Relaxed structures from a DFT study of the aqueous equilibrium [CrO2(OH)2] ⇌ [CrO3(OH)]⁻ + H⁺

They can include metastable forms and fragments. Learned potentials proposed many of the starting structures.

A dissolved species (1 Cr, 2 H and 4 O atoms, singlet), relaxed in B3LYP-D4 in a continuum of water:
7
pbc="F F F"
Cr 0.434 -0.115 -0.053
O -0.038 1.549 -0.289
O 0.182 -0.932 -1.361
O 1.951 -0.129 0.342
O -0.466 -0.814 1.269
H -0.761 1.699 -0.929
H -1.301 -1.257 1.021

A dissolved species (1 Cr, 4 H and 5 O atoms, singlet), relaxed in B3LYP-D4 in a continuum of water:
10
pbc="F F F"
Cr -0.004 -0.131 0.006
O 0.069 1.466 -0.067
O -1.376 -0.874 -0.359
O 1.297 -0.959 0.446
O -0.612 -0.093 2.024
O 0.594 -0.332 -2.002
H 0.036 0.354 2.597
H -1.447 0.392 2.146
H -0.02 0.106 -2.617
H 1.464 0.07 -2.173

A dissolved species with 12 outer waters (1 Cr, 26 H and 16 O atoms, singlet), relaxed in B3LYP-D4 in a continuum of water:
43
pbc="F F F"
Cr 0.138 -0.341 -0.054
O 0.134 1.198 -0.804
O 0.105 -1.457 -1.158
O 1.406 -0.476 0.868
O -1.277 -0.508 0.953
H -0.317 1.265 -1.759
H -2.126 -0.795 0.453
O 3.468 2.163 1.709
H 4.081 2.895 1.874
H 2.631 2.592 1.385
O -3.322 -1.363 -0.36
H -3.264 -2.341 -0.16
H -4.183 -1.067 -0.026
O -0.533 3.305 2.976
H -0.817 2.375 3.16
H -1.352 3.786 2.785
O 2.703 -2.466 -2.88
H 3.556 -2.765 -3.226
H 2.818 -1.495 -2.739
O -2.845 -3.91 0.282
H -3.584 -4.429 0.636
H -2.26 -3.722 1.057
O 2.964 0.25 -2.44
H 3.502 0.348 -1.613
H 3.49 0.678 -3.132
O -0.937 1.296 -3.065
H -1.637 0.583 -3.057
H -1.412 2.133 -3.186
O -2.7 -0.713 -2.98
H -2.971 -0.944 -2.06
H -3.528 -0.56 -3.46
O -1.19 0.69 3.457
H -2.043 0.574 3.902
H -1.29 0.243 2.589
O -1.13 -3.074 2.271
H -1.503 -3.054 3.166
H -1.113 -2.139 1.985
O 4.42 0.394 -0.135
H 5.341 0.641 -0.308
H 4.094 1.061 0.523
O 1.162 3.265 0.807
H 0.791 2.597 0.195
H 0.532 3.287 1.568

A dissolved species with 12 outer waters (1 Cr, 26 H and 16 O atoms, singlet), relaxed in B3LYP-D4 in a continuum of water:
43
pbc="F F F"
Cr 0.253 3.137 0.184
O -1.285 3.654 -0.413
O 1.183 2.739 -1.028
O 0.899 4.277 1.05
O -0.011 1.749 1.17
H -1.687 2.988 -1.091
H -0.329 0.929 0.604
O -0.012 -2.256 1.24
H -0.47 -2.429 2.097
H -0.538 -1.571 0.779
O 0.926 -0.583 -2.161
H 1.035 -1.538 -2.4
H 1.752 -0.306 -1.688
O -2.225 1.829 -1.954
H -1.582 1.638 -2.696
H -3.089 1.981 -2.366
O 2.438 -0.995 1.655
H 2.223 -0.293 2.31
H 1.583 -1.467 1.516
O -0.922 -0.107 -0.304
H -0.238 -0.317 -1.006
H -1.614 0.397 -0.78
O 0.56 -4.387 -0.353
H 0.297 -3.642 0.246
H -0.214 -4.969 -0.389
O -0.31 1.264 -3.729
H 0.187 0.558 -3.243
H -0.584 0.858 -4.565
O 1.193 -3.233 -2.746
H 0.929 -3.696 -1.909
H 0.553 -3.527 -3.412
O 1.684 1.14 3.293
H 1.164 0.888 4.071
H 1.022 1.425 2.627
O 3.007 0.335 -0.661
H 2.65 1.233 -0.567
H 2.807 -0.117 0.201
O -3.243 3.688 1.676
H -3.072 2.86 2.149
H -2.568 3.702 0.968
O -1.188 -2.821 3.664
H -1.006 -2.141 4.331
H -2.156 -2.872 3.628

A dissolved species with 12 outer waters (1 Cr, 26 H and 16 O atoms, singlet), relaxed in B3LYP-D4 in a continuum of water:
43
pbc="F F F"
Cr 2.083 2.477 -0.342
O 0.558 3.207 -0.09
O 1.903 1.227 -1.321
O 3.083 3.531 -0.946
O 2.664 1.936 1.171
H -0.186 2.513 0.186
H 1.979 1.285 1.654
O 3.939 -2.658 -2.265
H 3.915 -2.488 -3.22
H 4.778 -2.269 -1.97
O -3.613 2.245 1.28
H -3.994 1.744 0.515
H -3.984 1.825 2.07
O -1.097 1.455 0.646
H -1.326 0.886 -0.141
H -1.971 1.788 0.983
O -4.348 0.892 -0.99
H -3.471 0.512 -1.242
H -4.936 0.13 -0.882
O 0.914 0.518 2.281
H 0.117 0.767 1.75
H 1.066 -0.461 2.122
O 1.374 -2.045 1.756
H 1.618 -1.934 0.807
H 0.495 -2.49 1.724
O -1.125 -3.231 1.374
H -1.846 -2.693 1.733
H -1.091 -3.005 0.414
O -0.73 -2.472 -1.246
H -0.821 -3.103 -1.976
H 0.228 -2.211 -1.223
O -1.794 0.039 -1.525
H -1.258 0.449 -2.247
H -1.483 -0.897 -1.464
O -0.128 1.268 -3.333
H 0.665 1.287 -2.762
H 0.128 0.727 -4.096
O 1.801 -1.573 -0.931
H 2.573 -1.942 -1.425
H 1.831 -0.605 -1.067
O 0.728 1.401 4.912
H 0.76 1.05 3.992
H 0.002 0.918 5.333

A dissolved species (1 Cr, 1 H and 4 O atoms, charge -1, singlet), relaxed in B3LYP-D4 in a continuum of water:
6
pbc="F F F"
Cr 0.036 -0.372 0.228
O 0.47 1.069 -0.753
O -1.031 -1.26 -0.577
O -0.589 0.1 1.63
O 1.406 -1.171 0.448
H -0.292 1.633 -0.976

A dissolved species (1 Cr, 1 H and 4 O atoms, charge -1, singlet), relaxed in B3LYP-D4 in a continuum of water:
6
pbc="F F F"
Cr 0.3 0.126 0.294
O -0.698 -0.919 -0.777
O -0.092 1.654 0.03
O 1.844 -0.139 -0.058
O 0.001 -0.284 1.818
H -1.355 -0.437 -1.308

A dissolved species with 12 outer waters (1 Cr, 25 H and 16 O atoms, charge -1, singlet), relaxed in B3LYP-D4 in a continuum of water:
42
pbc="F F F"
Cr 0.074 -0.524 0.771
O 0.908 1.023 0.682
O -0.91 -0.665 -0.511
O -0.781 -0.577 2.124
O 1.198 -1.668 0.743
H 0.301 1.827 0.801
O -1.991 1.884 -1.319
H -1.6 1.005 -1.145
H -2.962 1.73 -1.228
O 2.88 1.402 3.441
H 3.375 1.553 4.26
H 1.934 1.333 3.723
O -0.633 -2.625 -2.441
H -0.64 -1.906 -1.771
H -0.011 -2.325 -3.121
O -0.776 3.024 0.814
H -0.379 3.872 0.563
H -1.298 2.728 0.021
O 1.759 1.29 -1.975
H 1.455 1.279 -1.04
H 0.95 1.411 -2.495
O 2.691 -1.334 -1.783
H 2.174 -1.627 -1.01
H 2.348 -0.427 -1.957
O 0.214 1.182 4.118
H 0.079 0.783 4.991
H -0.168 0.538 3.488
O -3.343 -2.783 -2.895
H -3.587 -2.258 -3.672
H -2.356 -2.739 -2.856
O -3.656 -1.339 -0.527
H -2.715 -1.099 -0.399
H -3.644 -1.859 -1.365
O 3.568 -1.005 2.259
H 2.74 -1.307 1.841
H 3.33 -0.147 2.685
O -4.643 1.17 -0.961
H -5.169 1.177 -1.774
H -4.379 0.221 -0.831
O 4.935 -0.63 -0.17
H 4.214 -0.872 -0.792
H 4.512 -0.72 0.714

A dissolved species with 12 outer waters (1 Cr, 25 H and 16 O atoms, charge -1, singlet), relaxed in B3LYP-D4 in a continuum of water:
42
pbc="F F F"
Cr 1.641 -1.498 -0.237
O 1.623 0.232 -0.551
O 0.398 -2.182 -1.007
O 1.509 -1.749 1.346
O 3.041 -2.065 -0.782
H 0.711 0.674 -0.56
O -3.525 -2.197 -2.093
H -3.097 -2.242 -1.198
H -4.103 -1.42 -2.055
O -2.121 -2.329 0.249
H -1.222 -2.341 -0.144
H -2.196 -1.426 0.633
O 0.101 0.223 2.772
H -0.755 0.261 2.28
H 0.605 -0.492 2.327
O -0.816 1.06 -3.424
H -0.99 0.079 -3.459
H -1.423 1.468 -4.059
O -0.684 1.461 -0.734
H -0.464 2.394 -0.478
H -0.836 1.439 -1.71
O 0.12 3.853 0.245
H 0.573 3.456 1.034
H -0.593 4.398 0.609
O -0.275 -0.353 5.451
H -0.778 0.396 5.805
H -0.156 -0.142 4.495
O -1.114 -1.615 -3.335
H -0.502 -1.839 -2.603
H -2.007 -1.817 -2.966
O 1.407 2.581 2.283
H 1.44 3.054 3.128
H 0.938 1.731 2.482
O 5.044 -2.531 1.155
H 4.364 -2.368 0.468
H 5.836 -2.779 0.654
O -2.136 0.276 1.184
H -2.946 0.758 1.409
H -1.723 0.762 0.423
O 2.018 1.013 -3.26
H 2.031 0.71 -2.33
H 1.06 1.104 -3.448

A dissolved species with 12 outer waters (1 Cr, 25 H and 16 O atoms, charge -1, singlet), relaxed in B3LYP-D4 in a continuum of water:
42
pbc="F F F"
Cr 0.567 0.592 -0.481
O -0.243 1.77 -1.545
O -0.369 -0.703 -0.332
O 0.817 1.256 0.976
O 1.942 0.219 -1.193
H -1.118 2.122 -1.186
O 3.023 -3.888 3.766
H 3.954 -3.877 3.499
H 2.873 -3.014 4.205
O -0.503 0.604 -4.032
H -0.492 1.075 -3.163
H -1.328 0.876 -4.461
O 0.556 -0.757 2.969
H 0.734 -0.021 2.35
H -0.402 -0.667 3.193
O 2.441 -1.418 4.827
H 1.725 -1.117 4.214
H 2.031 -1.445 5.704
O 1.238 -3.158 1.672
H 0.941 -2.31 2.071
H 1.881 -3.504 2.327
O -2.133 -0.305 3.387
H -2.38 -0.138 4.309
H -2.077 0.587 2.97
O -1.644 2.078 2.051
H -0.73 1.849 1.767
H -1.548 2.848 2.633
O -0.626 -1.955 -2.896
H -0.523 -1.68 -1.964
H -0.593 -1.102 -3.386
O -2.517 2.619 -0.502
H -2.305 2.505 0.456
H -2.655 3.571 -0.622
O -3.115 -3.088 -3.224
H -3.731 -2.562 -2.694
H -2.235 -2.657 -3.086
O 1.582 3.51 -2.827
H 1.721 2.98 -3.641
H 0.936 2.978 -2.318
O 1.781 1.784 -5.068
H 1.581 2.214 -5.913
H 0.945 1.328 -4.809

A dissolved species with 12 outer waters (1 Cr, 25 H and 16 O atoms, charge -1, singlet), relaxed in B3LYP-D4 in a continuum of water:
42
pbc="F F F"
Cr 0.754 -1.192 1.345
O 0.863 0.15 0.223
O -0.382 -2.227 0.815
O 0.345 -0.637 2.792
O 2.198 -1.887 1.386
H 0.007 0.693 0.122
O 2.355 2.226 -0.83
H 1.577 2.592 -1.313
H 2.01 1.375 -0.481
O 0.464 -3.369 -1.631
H 1.41 -3.509 -1.394
H 0.068 -3.053 -0.792
O -0.046 2.971 -2.058
H -0.313 3.898 -1.976
H -0.607 2.484 -1.409
O 2.463 3.396 1.644
H 2.427 3.037 0.719
H 2.234 4.334 1.558
O -1.798 2.772 2.232
H -0.915 2.618 2.662
H -1.875 3.734 2.144
O -1.341 1.498 -0.12
H -1.954 0.721 -0.188
H -1.57 1.978 0.718
O -2.691 -0.85 -0.323
H -2.65 -0.974 -1.304
H -1.96 -1.39 0.035
O 3.091 -3.507 -0.721
H 3.358 -4.369 -0.366
H 2.858 -2.97 0.068
O 0.625 2.174 3.302
H 0.646 1.211 3.138
H 1.297 2.566 2.691
O -2.48 -0.984 -3.055
H -1.494 -1.025 -3.151
H -2.806 -1.804 -3.455
O -2.452 -2.98 2.575
H -3.261 -2.751 2.095
H -1.73 -2.714 1.968
O 0.242 -1.083 -3.098
H 0.641 -1.227 -3.968
H 0.39 -1.93 -2.599

A dissolved species with 12 outer waters (1 Cr, 25 H and 16 O atoms, charge -1, singlet), relaxed in B3LYP-D4 in a continuum of water:
42
pbc="F F F"
Cr 0.115 -0.576 1.374
O 0.894 0.482 0.177
O -0.631 -1.789 0.603
O -0.954 0.292 2.207
O 1.267 -1.138 2.314
H 0.271 1.152 -0.247
O 2.34 1.959 4.35
H 2.161 1.791 5.287
H 1.474 2.262 3.981
O 2.967 2.17 0.858
H 2.314 1.471 0.622
H 3.558 2.225 0.092
O 1.66 -0.742 -2.218
H 1.501 -0.407 -1.31
H 1.569 -1.725 -2.164
O 1.21 -3.469 -2.278
H 0.298 -3.385 -2.642
H 1.08 -3.792 -1.358
O 0.809 3.962 0.888
H 0.228 3.504 0.243
H 1.649 3.451 0.847
O -0.056 2.784 3.242
H -0.418 1.93 2.932
H 0.216 3.248 2.413
O -0.74 2.318 -0.8
H -1.626 2.008 -0.465
H -0.816 2.388 -1.764
O -2.935 1.305 0.391
H -3.089 0.441 -0.06
H -2.395 1.048 1.165
O 0.752 -4.175 0.383
H 0.217 -3.365 0.542
H 0.127 -4.91 0.477
O -3.073 -1.262 -0.652
H -2.936 -1.315 -1.61
H -2.206 -1.51 -0.261
O -1.349 -2.972 -3.303
H -2.023 -3.231 -2.657
H -1.287 -1.987 -3.228
O -0.876 -0.255 -3.141
H -1.328 0.178 -2.4
H 0.06 -0.363 -2.831

A dissolved species with 12 outer waters (1 Cr, 25 H and 16 O atoms, charge -1, singlet), relaxed in B3LYP-D4 in a continuum of water:
42
pbc="F F F"
Cr 1.518 0.181 0.586
O 2.105 1.041 -0.809
O 0.064 -0.407 0.231
O 1.402 1.189 1.844
O 2.53 -1.029 0.929
H 1.365 1.38 -1.466
O 3.698 -0.532 -2.545
H 3.188 0.066 -1.959
H 3.47 -1.42 -2.202
O -0.023 -2.498 -1.62
H 0.925 -2.749 -1.611
H -0.083 -1.855 -0.884
O -0.995 -0.405 -3.238
H -1.891 -0.32 -2.832
H -0.59 -1.173 -2.776
O 2.736 -2.855 -1.204
H 3.199 -3.682 -1.006
H 2.722 -2.348 -0.363
O -2.392 0.794 0.367
H -2.672 0.679 1.308
H -1.514 0.354 0.325
O 0.831 -2.628 2.71
H 0.204 -3.084 2.127
H 1.479 -2.224 2.1
O -0.27 -0.232 3.718
H 0.04 -1.111 3.401
H 0.268 0.395 3.195
O -3.463 -0.056 -1.996
H -3.18 0.206 -1.085
H -3.94 -0.892 -1.881
O -2.85 0.413 3.047
H -1.938 0.125 3.309
H -3.423 -0.34 3.256
O -1.355 3.147 -0.667
H -1.816 2.381 -0.254
H -0.711 3.438 0.021
O 0.547 3.789 1.259
H 0.845 2.892 1.526
H 0.174 4.177 2.065
O 0.307 1.838 -2.398
H -0.336 2.327 -1.819
H -0.174 1.026 -2.711
